Relaxed structures from a DFT study of Pt on Si's site at the 30° Shockley partial in Si (Fd-3m)

They can include metastable forms and reference structures, such as a clean host or a free molecule. Learned potentials proposed many of the starting structures, and made any amorphous part.

The defect in the dipole's cell (PtSi575, charge +1, net moment 0.7 μB), relaxed in r2SCAN:
576
Lattice="20.5541 -18.8822 0.9265 19.5229 18.8822 -0.7957 0 0 15.3992" pbc="T T T"
Si 11.998 9.028 -0.312
Si 27.568 9.821 -0.265
Si 16.5 5.888 -0.152
Si 25.384 6.664 -0.178
Si 25.364 9.015 -0.186
Si 14.238 9.807 -0.197
Si 14.269 12.174 -0.17
Si 21.015 2.741 -0.055
Si 16.548 3.532 -0.09
Si 23.225 3.525 -0.082
Si 23.173 5.879 -0.13
Si 18.726 6.667 -0.126
Si 18.709 9.024 -0.137
Si 20.933 9.806 -0.135
Si 20.942 12.163 -0.103
Si 23.161 12.949 -0.132
Si 16.508 12.952 -0.11
Si 23.195 15.306 -0.063
Si 16.568 15.312 -0.03
Si 18.808 16.108 -0.012
Si 12.374 -0.409 0.138
Si 14.547 0.39 0.063
Si 12.419 -2.777 0.263
Si 28.118 -6.65 0.416
Si 10.288 -6.036 0.435
Si 10.281 -3.727 0.435
Si 30.359 -5.852 0.535
Si 30.429 -3.467 0.52
Si 8.048 -6.729 0.555
Si 5.877 -2.771 0.671
Si 5.951 -0.389 0.848
Si 32.667 -2.722 0.877
Si 3.787 0.415 0.942
Si 39.553 -0.406 1.071
Si 37.361 0.398 1.128
Si 4.064 2.77 1.164
Si 6.331 3.538 1.242
Si 32.836 -0.377 1.301
Si 6.377 5.904 1.319
Si 33.117 3.604 1.44
Si 33.135 5.943 1.484
Si 8.627 6.652 1.522
Si 28.702 6.71 1.609
Si 28.689 9.05 1.631
Si 10.885 9.832 1.591
Si 9.182 -0.623 1.715
Si 10.946 2.699 1.68
Si 30.909 2.865 1.656
Si 13.136 5.88 1.682
Si 26.506 5.887 1.734
Si 15.36 9.029 1.741
Si 24.256 9.797 1.749
Si 24.359 2.723 1.829
Si 13.171 3.518 1.759
Si 26.553 3.532 1.782
Si 19.842 5.881 1.807
Si 15.367 6.667 1.758
Si 22.061 6.661 1.795
Si 22.04 9.015 1.786
Si 17.592 9.809 1.785
Si 24.256 12.147 1.775
Si 17.612 12.169 1.819
Si 19.84 12.954 1.831
Si 28.836 -0.392 1.946
Si 24.486 0.359 1.911
Si 17.677 2.744 1.857
Si 19.895 3.526 1.859
Si 19.891 15.312 1.907
Si 22.116 16.109 1.886
Si 15.591 -0.4 2.036
Si 22.274 -0.405 1.956
Si 11.242 0.371 2.034
Si 17.797 0.391 1.994
Si 17.964 -16.115 2.101
Si 20.19 -15.317 2.08
Si 20.191 -3.537 2.089
Si 15.721 -2.754 2.122
Si 22.418 -2.754 2.083
Si 20.242 -12.959 2.153
Si 15.823 -12.159 2.207
Si 22.471 -12.173 2.168
Si 15.824 -9.809 2.23
Si 22.49 -9.813 2.195
Si 18.041 -9.025 2.191
Si 24.722 -9.033 2.243
Si 18.018 -6.672 2.175
Si 24.717 -6.671 2.215
Si 13.569 -5.907 2.241
Si 20.237 -5.889 2.162
Si 13.522 -3.553 2.19
Si 26.923 -3.536 2.168
Si 11.388 -9.069 2.349
Si 26.953 -5.893 2.305
Si 9.167 -2.883 2.325
Si 29.145 -2.715 2.316
Si 30.895 0.605 2.267
Si 29.206 -9.847 2.412
Si 11.374 -6.73 2.37
Si 31.472 -6.672 2.489
Si 6.944 -5.957 2.499
Si 6.959 -3.618 2.546
Si 33.717 -5.912 2.678
Si 7.254 0.37 2.697
Si 33.785 -3.55 2.778
Si 36.038 -2.775 2.839
Si 2.718 -0.403 2.861
Si 0.526 0.402 2.917
Si 36.297 -0.419 3.05
Si 34.132 0.385 3.148
Si 7.475 2.712 3.151
Si 34.202 2.764 3.318
Si 32.029 6.713 3.427
Si 9.745 3.437 3.537
Si 29.794 3.71 3.546
Si 9.752 5.829 3.482
Si 29.789 6.019 3.546
Si 11.998 9.025 3.544
Si 11.989 6.647 3.582
Si 27.584 9.805 3.584
Si 14.313 2.738 3.724
Si 27.655 2.761 3.712
Si 16.494 5.884 3.698
Si 23.186 5.872 3.711
Si 18.72 6.666 3.723
Si 25.396 6.667 3.667
Si 18.708 9.024 3.711
Si 25.37 9.019 3.662
Si 14.236 9.81 3.657
Si 20.932 9.808 3.713
Si 14.263 12.178 3.69
Si 20.949 12.166 3.744
Si 16.503 12.953 3.749
Si 23.171 12.951 3.716
Si 27.702 0.393 3.839
Si 21.028 2.738 3.788
Si 16.54 3.527 3.761
Si 23.24 3.514 3.756
Si 16.563 15.312 3.839
Si 23.218 15.31 3.783
Si 18.797 16.108 3.85
Si 18.955 -0.397 3.906
Si 25.529 -0.408 3.892
Si 14.433 0.387 3.942
Si 21.161 0.385 3.881
Si 21.276 -16.112 4
Si 23.517 -15.317 4.022
Si 16.851 -3.54 4.04
Si 23.532 -3.542 4.039
Si 19.064 -2.751 4.007
Si 12.219 -0.426 4.044
Si 16.885 -15.313 4.05
Si 16.92 -12.957 4.115
Si 23.577 -12.957 4.097
Si 19.139 -12.17 4.087
Si 19.148 -9.813 4.114
Si 21.372 -9.031 4.116
Si 21.353 -6.674 4.097
Si 16.904 -5.893 4.1
Si 23.58 -5.897 4.123
Si 12.408 -2.773 4.118
Si 25.753 -2.751 4.071
Si 25.818 -12.181 4.162
Si 12.51 -9.837 4.246
Si 25.845 -9.814 4.183
Si 14.715 -9.03 4.164
Si 14.693 -6.681 4.153
Si 28.086 -9.036 4.307
Si 28.098 -6.657 4.263
Si 10.244 -5.917 4.291
Si 10.219 -3.555 4.298
Si 30.351 -3.455 4.311
Si 8.046 -6.729 4.407
Si 30.338 -5.843 4.362
Si 5.919 -2.789 4.514
Si 6.131 -0.426 4.636
Si 32.637 -2.737 4.677
Si 3.923 0.396 4.747
Si 30.935 0.604 4.725
Si 32.988 -0.407 5.041
Si 39.496 -0.406 4.963
Si 37.302 0.398 5.034
Si 4.083 2.76 5.004
Si 6.345 3.525 5.077
Si 6.385 5.894 5.162
Si 33.133 3.609 5.261
Si 33.141 5.947 5.329
Si 30.932 2.857 5.378
Si 8.63 6.652 5.368
Si 10.877 9.843 5.437
Si 10.917 2.686 5.547
Si 13.127 5.868 5.536
Si 28.699 6.715 5.509
Si 28.689 9.052 5.506
Si 13.156 3.501 5.615
Si 26.543 3.54 5.636
Si 26.501 5.893 5.592
Si 15.361 6.659 5.609
Si 22.063 6.661 5.633
Si 15.359 9.022 5.591
Si 22.04 9.014 5.63
Si 17.592 9.804 5.635
Si 24.256 9.793 5.598
Si 24.252 12.143 5.63
Si 28.986 -0.365 5.699
Si 17.681 2.746 5.699
Si 24.344 2.741 5.696
Si 19.898 3.528 5.7
Si 19.845 5.882 5.65
Si 17.618 12.163 5.666
Si 19.846 12.952 5.678
Si 22.127 16.11 5.728
Si 15.625 -0.4 5.837
Si 22.244 -0.403 5.838
Si 17.822 0.393 5.809
Si 24.441 0.387 5.81
Si 19.902 15.31 5.753
Si 20.183 -15.316 5.939
Si 20.173 -3.537 5.948
Si 22.392 -2.754 5.944
Si 17.956 -16.115 5.963
Si 20.237 -12.958 6.007
Si 22.467 -12.17 6.022
Si 22.488 -9.81 6.047
Si 18.039 -9.026 6.043
Si 18.014 -6.673 6.029
Si 20.231 -5.891 6.015
Si 13.526 -3.557 6.032
Si 15.723 -2.754 5.953
Si 11.084 0.353 5.986
Si 15.827 -12.156 6.053
Si 15.824 -9.807 6.081
Si 24.722 -9.029 6.095
Si 24.716 -6.666 6.068
Si 13.575 -5.91 6.082
Si 26.918 -3.51 6.055
Si 11.389 -9.071 6.175
Si 11.378 -6.734 6.171
Si 26.951 -5.875 6.153
Si 29.155 -2.694 6.155
Si 29.202 -9.847 6.26
Si 31.448 -6.657 6.331
Si 9.142 -2.872 6.304
Si 6.938 -5.961 6.354
Si 6.943 -3.623 6.426
Si 33.694 -5.9 6.53
Si 33.731 -3.533 6.624
Si 35.994 -2.766 6.689
Si 2.78 -0.402 6.66
Si 0.585 0.402 6.729
Si 7.089 0.4 6.651
Si 36.153 -0.402 6.943
Si 9.138 -0.619 6.96
Si 7.446 2.731 7.023
Si 33.943 0.417 7.055
Si 34.157 2.779 7.174
Si 9.743 5.842 7.338
Si 32.03 6.711 7.276
Si 9.729 3.451 7.396
Si 29.851 3.534 7.385
Si 29.832 5.897 7.39
Si 11.985 6.651 7.431
Si 11.994 9.029 7.387
Si 27.57 9.82 7.436
Si 16.501 5.887 7.547
Si 25.385 6.665 7.522
Si 25.365 9.015 7.515
Si 14.235 9.809 7.502
Si 14.264 12.177 7.527
Si 27.843 0.412 7.634
Si 14.329 2.736 7.571
Si 21.012 2.745 7.638
Si 27.658 2.758 7.557
Si 16.549 3.531 7.608
Si 23.219 3.539 7.605
Si 23.17 5.887 7.563
Si 18.727 6.666 7.572
Si 18.71 9.023 7.562
Si 20.934 9.803 7.562
Si 20.944 12.161 7.596
Si 23.163 12.948 7.568
Si 16.505 12.953 7.589
Si 23.198 15.306 7.638
Si 25.625 -0.394 7.715
Si 21.105 0.393 7.736
Si 16.56 15.313 7.67
Si 18.803 16.108 7.689
Si 21.29 -16.112 7.844
Si 19.023 -2.75 7.849
Si 12.375 -0.409 7.836
Si 18.902 -0.396 7.765
Si 14.547 0.389 7.76
Si 16.86 -15.319 7.905
Si 23.53 -15.319 7.863
Si 23.582 -12.959 7.941
Si 19.131 -12.174 7.939
Si 21.354 -6.673 7.947
Si 16.821 -3.539 7.888
Si 23.522 -3.534 7.891
Si 25.747 -2.74 7.946
Si 16.909 -12.961 7.968
Si 25.824 -12.186 8.007
Si 19.146 -9.816 7.965
Si 25.845 -9.817 8.032
Si 14.707 -9.036 8.016
Si 21.37 -9.03 7.968
Si 14.68 -6.685 8.007
Si 16.891 -5.893 7.952
Si 23.58 -5.89 7.975
Si 12.42 -2.778 7.96
Si 12.493 -9.824 8.097
Si 28.085 -6.648 8.116
Si 10.289 -6.036 8.134
Si 10.282 -3.727 8.134
Si 28.082 -9.029 8.156
Si 30.324 -5.836 8.217
Si 30.316 -3.447 8.177
Si 8.049 -6.73 8.255
Si 5.88 -2.771 8.371
Si 32.592 -2.723 8.548
Si 5.952 -0.389 8.549
Si 3.788 0.416 8.644
Si 39.55 -0.405 8.774
Si 37.356 0.397 8.83
Si 4.065 2.771 8.866
Si 6.332 3.54 8.945
Si 32.817 -0.383 8.992
Si 6.377 5.907 9.022
Si 33.111 3.601 9.14
Si 33.132 5.94 9.184
Si 8.623 6.666 9.227
Si 28.701 6.708 9.311
Si 28.689 9.048 9.333
Si 10.88 9.842 9.285
Si 9.184 -0.623 9.415
Si 10.948 2.698 9.379
Si 30.903 2.859 9.36
Si 13.137 5.88 9.38
Si 26.506 5.887 9.437
Si 15.361 9.029 9.439
Si 24.256 9.796 9.449
Si 24.335 2.76 9.529
Si 13.173 3.517 9.459
Si 26.544 3.532 9.487
Si 19.842 5.881 9.505
Si 15.369 6.667 9.457
Si 22.06 6.663 9.493
Si 22.04 9.016 9.485
Si 17.593 9.808 9.483
Si 24.257 12.146 9.475
Si 17.612 12.168 9.516
Si 19.841 12.952 9.529
Si 28.818 -0.392 9.647
Si 24.45 0.416 9.6
Si 17.676 2.744 9.555
Si 19.894 3.526 9.557
Si 19.892 15.311 9.605
Si 22.116 16.109 9.584
Si 15.59 -0.4 9.734
Si 22.25 -0.391 9.65
Si 11.243 0.371 9.734
Si 17.795 0.391 9.692
Si 17.964 -16.116 9.803
Si 20.189 -15.317 9.781
Si 20.132 -3.536 9.779
Si 15.719 -2.754 9.819
Si 22.331 -2.743 9.756
Si 20.241 -12.96 9.854
Si 15.82 -12.161 9.908
Si 22.47 -12.174 9.869
Si 15.821 -9.812 9.931
Si 22.487 -9.814 9.896
Si 18.037 -9.028 9.892
Si 24.719 -9.032 9.944
Si 18.013 -6.675 9.876
Si 24.706 -6.671 9.92
Si 13.569 -5.907 9.941
Si 20.23 -5.889 9.862
Si 13.521 -3.553 9.888
Si 11.388 -9.069 10.049
Si 26.933 -5.871 10.011
Si 26.865 -3.514 9.951
Si 9.17 -2.883 10.026
Si 29.102 -2.713 10.036
Si 30.88 0.596 9.969
Si 29.198 -9.826 10.116
Si 11.374 -6.73 10.071
Si 31.46 -6.661 10.169
Si 6.944 -5.957 10.199
Si 6.962 -3.618 10.246
Si 33.707 -5.907 10.37
Si 7.256 0.37 10.397
Si 33.742 -3.544 10.454
Si 36.012 -2.773 10.529
Si 2.718 -0.403 10.56
Si 0.527 0.404 10.616
Si 36.284 -0.419 10.75
Si 34.113 0.376 10.845
Si 7.477 2.712 10.851
Si 34.197 2.757 11.016
Si 32.024 6.707 11.128
Si 9.747 3.439 11.236
Si 29.781 3.696 11.249
Si 9.753 5.832 11.179
Si 29.785 6.008 11.248
Si 11.997 9.03 11.237
Si 11.99 6.65 11.279
Si 27.583 9.806 11.284
Si 14.315 2.737 11.425
Si 27.643 2.74 11.416
Si 16.495 5.884 11.398
Si 23.181 5.883 11.417
Si 18.721 6.665 11.423
Si 25.394 6.668 11.369
Si 18.708 9.023 11.411
Si 25.37 9.019 11.363
Si 14.236 9.812 11.353
Si 20.933 9.806 11.413
Si 14.261 12.181 11.382
Si 20.949 12.164 11.443
Si 16.502 12.953 11.444
Si 23.17 12.951 11.415
Si 27.672 0.36 11.546
Si 21.021 2.744 11.491
Si 16.542 3.525 11.461
Si 23.23 3.53 11.462
Si 16.555 15.313 11.525
Si 23.218 15.31 11.481
Si 18.793 16.108 11.542
Si 18.946 -0.394 11.608
Si 25.474 -0.392 11.562
Si 14.435 0.386 11.643
Si 21.15 0.391 11.582
Si 21.278 -16.11 11.7
Si 16.881 -15.317 11.75
Si 23.519 -15.312 11.723
Si 16.838 -3.54 11.745
Si 23.421 -3.532 11.691
Si 19.044 -2.749 11.712
Si 12.221 -0.427 11.744
Si 16.917 -12.96 11.816
Si 23.579 -12.951 11.798
Si 19.137 -12.171 11.787
Si 19.146 -9.814 11.815
Si 21.37 -9.028 11.817
Si 21.351 -6.673 11.799
Si 16.9 -5.893 11.801
Si 23.574 -5.879 11.822
Si 12.412 -2.774 11.82
Si 25.592 -2.729 11.798
Si 25.821 -12.172 11.865
Si 12.506 -9.842 11.946
Si 25.847 -9.8 11.886
Si 14.711 -9.033 11.865
Si 14.69 -6.683 11.854
Si 28.08 -9.007 12.021
Si 28.098 -6.603 11.97
Si 10.245 -5.916 11.992
Si 10.223 -3.555 11.998
Si 30.339 -3.462 12.024
Si 8.046 -6.728 12.107
Si 30.351 -5.843 12.06
Si 5.92 -2.789 12.212
Si 6.132 -0.427 12.335
Si 32.636 -2.74 12.386
Si 3.925 0.397 12.446
Si 30.903 0.564 12.427
Si 32.975 -0.411 12.746
Si 39.494 -0.405 12.66
Si 37.3 0.4 12.73
Si 4.084 2.761 12.703
Si 6.347 3.527 12.776
Si 6.387 5.897 12.861
Si 33.119 3.591 12.958
Si 33.132 5.934 13.028
Si 30.914 2.829 13.08
Si 8.632 6.655 13.065
Si 10.883 9.842 13.136
Si 10.92 2.684 13.244
Si 13.127 5.869 13.234
Si 28.697 6.714 13.208
Si 28.688 9.052 13.205
Si 13.157 3.502 13.313
Si 26.54 3.535 13.336
Si 26.5 5.89 13.292
Si 15.362 6.66 13.308
Si 22.062 6.662 13.342
Si 15.359 9.023 13.288
Si 22.039 9.015 13.334
Si 17.592 9.804 13.333
Si 24.255 9.794 13.298
Si 24.251 12.144 13.329
Si 28.939 -0.45 13.414
Si 17.681 2.746 13.403
Si 24.338 2.746 13.397
Si 19.897 3.528 13.406
Si 19.844 5.882 13.354
Si 17.616 12.164 13.363
Si 19.845 12.952 13.376
Si 19.899 15.31 13.447
Si 22.126 16.11 13.424
Si 15.626 -0.4 13.541
Si 22.236 -0.399 13.538
Si 17.822 0.393 13.515
Si 24.433 0.393 13.504
Si 20.186 -15.309 13.638
Pt 26.976 -3.413 13.609
Si 22.369 -2.751 13.641
Si 17.958 -16.112 13.661
Si 20.245 -12.948 13.706
Si 22.478 -12.151 13.721
Si 22.505 -9.783 13.746
Si 18.036 -9.028 13.743
Si 18.011 -6.675 13.73
Si 20.228 -5.89 13.716
Si 13.528 -3.557 13.738
Si 20.157 -3.536 13.654
Si 15.725 -2.754 13.664
Si 11.085 0.351 13.684
Si 15.82 -12.164 13.753
Si 15.819 -9.813 13.781
Si 24.747 -8.984 13.795
Si 24.761 -6.592 13.764
Si 13.574 -5.91 13.783
Si 11.388 -9.072 13.875
Si 11.378 -6.734 13.872
Si 27.015 -5.748 13.896
Si 29.206 -9.842 13.957
Si 31.46 -6.66 14.031
Si 9.142 -2.873 14.004
Si 29.214 -2.81 13.976
Si 6.937 -5.96 14.053
Si 6.942 -3.622 14.125
Si 33.705 -5.903 14.23
Si 33.748 -3.536 14.323
Si 7.089 0.399 14.35
Si 36.007 -2.765 14.385
Si 2.779 -0.402 14.357
Si 0.586 0.403 14.425
Si 36.156 -0.401 14.64
Si 9.138 -0.619 14.659
Si 7.447 2.73 14.721
Si 33.945 0.417 14.755
Si 34.157 2.778 14.872
Si 9.745 5.837 15.033
Si 32.03 6.71 14.975
Si 9.73 3.448 15.092
Si 29.851 3.535 15.083
Si 29.831 5.897 15.088
Si 11.986 6.65 15.13
Si 27.85 0.404 15.336
Si 14.328 2.737 15.271
Si 27.663 2.751 15.251
Si 25.648 -0.418 15.375
Si 21.113 0.387 15.446
Si 21.291 -16.11 15.542
Si 25.819 -2.79 15.537
Si 18.909 -0.398 15.471
Si 16.86 -15.318 15.603
Si 23.53 -15.316 15.561
Si 23.585 -12.954 15.639
Si 19.133 -12.171 15.638
Si 21.359 -6.669 15.644
Si 16.833 -3.538 15.599
Si 23.557 -3.532 15.556
Si 19.041 -2.75 15.569
Si 16.91 -12.96 15.666
Si 25.826 -12.18 15.703
Si 19.149 -9.813 15.662
Si 25.852 -9.806 15.728
Si 14.707 -9.036 15.715
Si 21.374 -9.026 15.666
Si 14.681 -6.685 15.707
Si 16.892 -5.892 15.653
Si 23.588 -5.885 15.67
Si 12.494 -9.825 15.795
Si 28.092 -9.036 15.855
